Relaxed structures: R-3m Ba3As2O8(0001) on Fm-3m ZrO2(111)

3 cells of Ba3As2O8(0001) on 7 of ZrO2(111), with [10-10] along [2-31]; the film is strained by −4.6% and −4.6% in the plane and +3.6% along its normal. The learned potential PET-MAD placed the film on the substrate, for up to three pairs of terminations. DFT then relaxed up to 6 Å on each side of the interface, with the rest of the substrate held and the rest of the film rigid, and the same atoms of each slab alone.

The strained slab of R-3m Ba3As2O8(0001) alone (18 As, 27 Ba and 72 O atoms), relaxed in r2SCAN+rVV10:
117
Lattice="-1.7963 9.3339 0 -7.1852 -6.2226 0 0 0 33.6" pbc="T T F"
Ba -6.649 1.265 6.822
Ba -1.261 2.302 6.822
Ba -4.853 6.45 6.823
O -5.758 -3.381 7.292
O -7.528 -1.333 7.295
O -4.87 -0.823 7.293
O -2.139 -0.296 7.294
O -3.961 1.805 7.292
O -8.462 3.325 7.292
O -5.732 3.853 7.295
O -3.073 4.362 7.294
O -2.165 6.99 7.291
As -6.051 -1.846 7.922
As -4.255 3.339 7.923
As -2.459 8.525 7.922
O -6.649 1.264 9.383
O -1.26 2.301 9.383
O -4.852 6.45 9.383
Ba -3.657 0.229 9.464
Ba -7.251 4.378 9.464
Ba -1.861 5.416 9.465
O -6.049 -1.848 9.616
O -4.253 3.337 9.616
O -2.457 8.523 9.615
As -6.65 1.266 11.075
As -1.261 2.303 11.075
As -4.854 6.451 11.074
O -6.964 -4.439 11.679
O -3.35 -1.339 11.677
O -7.841 0.241 11.678
O -5.168 0.747 11.679
O -2.452 1.278 11.678
O -6.942 2.809 11.677
O -1.554 3.847 11.677
O -6.045 5.426 11.678
O -3.372 5.932 11.679
Ba -6.051 -1.845 12.283
Ba -4.255 3.34 12.283
Ba -2.459 8.526 12.283
Ba -3.656 0.23 13.98
Ba -7.249 4.378 13.98
Ba -1.86 5.415 13.98
O -7.192 -2.982 14.592
O -4.494 -2.265 14.591
O -6.465 -0.287 14.592
O -1.076 0.75 14.592
O -8.086 1.883 14.591
O -5.395 2.203 14.592
O -2.697 2.92 14.591
O -4.669 4.898 14.592
O -3.599 7.389 14.592
As -6.649 1.267 15.222
As -1.26 2.304 15.222
As -4.853 6.452 15.222
O -3.655 0.229 16.674
O -7.248 4.377 16.674
O -1.859 5.415 16.674
Ba -6.05 -1.844 16.795
Ba -4.254 3.341 16.795
Ba -2.458 8.527 16.795
O -6.649 1.267 16.916
O -1.26 2.304 16.916
O -4.853 6.452 16.916
As -3.655 0.229 18.368
As -7.248 4.377 18.368
As -1.859 5.414 18.368
O -5.636 -3.403 18.996
O -7.606 -1.425 18.998
O -4.909 -0.706 18.999
O -2.217 -0.388 18.998
O -3.84 1.783 18.996
O -8.501 3.442 18.999
O -5.81 3.76 18.998
O -3.112 4.479 18.999
O -2.044 6.968 18.996
Ba -6.65 1.266 19.608
Ba -1.261 2.303 19.608
Ba -4.854 6.451 19.608
Ba -6.052 -1.844 21.306
Ba -4.255 3.341 21.306
Ba -2.459 8.526 21.306
O -6.889 -4.34 21.916
O -3.471 -1.325 21.917
O -7.791 0.129 21.918
O -5.092 0.846 21.916
O -2.402 1.166 21.918
O -7.064 2.824 21.917
O -1.675 3.861 21.917
O -5.994 5.314 21.918
O -3.296 6.031 21.916
As -3.655 0.229 22.532
As -7.248 4.378 22.532
As -1.859 5.415 22.532
O -6.047 -1.846 23.965
O -4.25 3.339 23.965
O -2.454 8.525 23.965
Ba -6.648 1.266 24.133
Ba -1.259 2.303 24.133
Ba -4.852 6.452 24.133
O -3.654 0.229 24.222
O -7.247 4.378 24.222
O -1.858 5.415 24.222
As -6.048 -1.846 25.66
As -4.252 3.339 25.66
As -2.455 8.525 25.66
O -7.231 -2.869 26.289
O -4.571 -2.354 26.294
O -6.347 -0.311 26.288
O -0.958 0.726 26.288
O -8.164 1.795 26.294
O -5.434 2.316 26.289
O -2.775 2.832 26.294
O -4.551 4.874 26.288
O -3.638 7.502 26.289
Ba -3.652 0.226 26.799
Ba -7.245 4.374 26.799
Ba -1.856 5.411 26.799
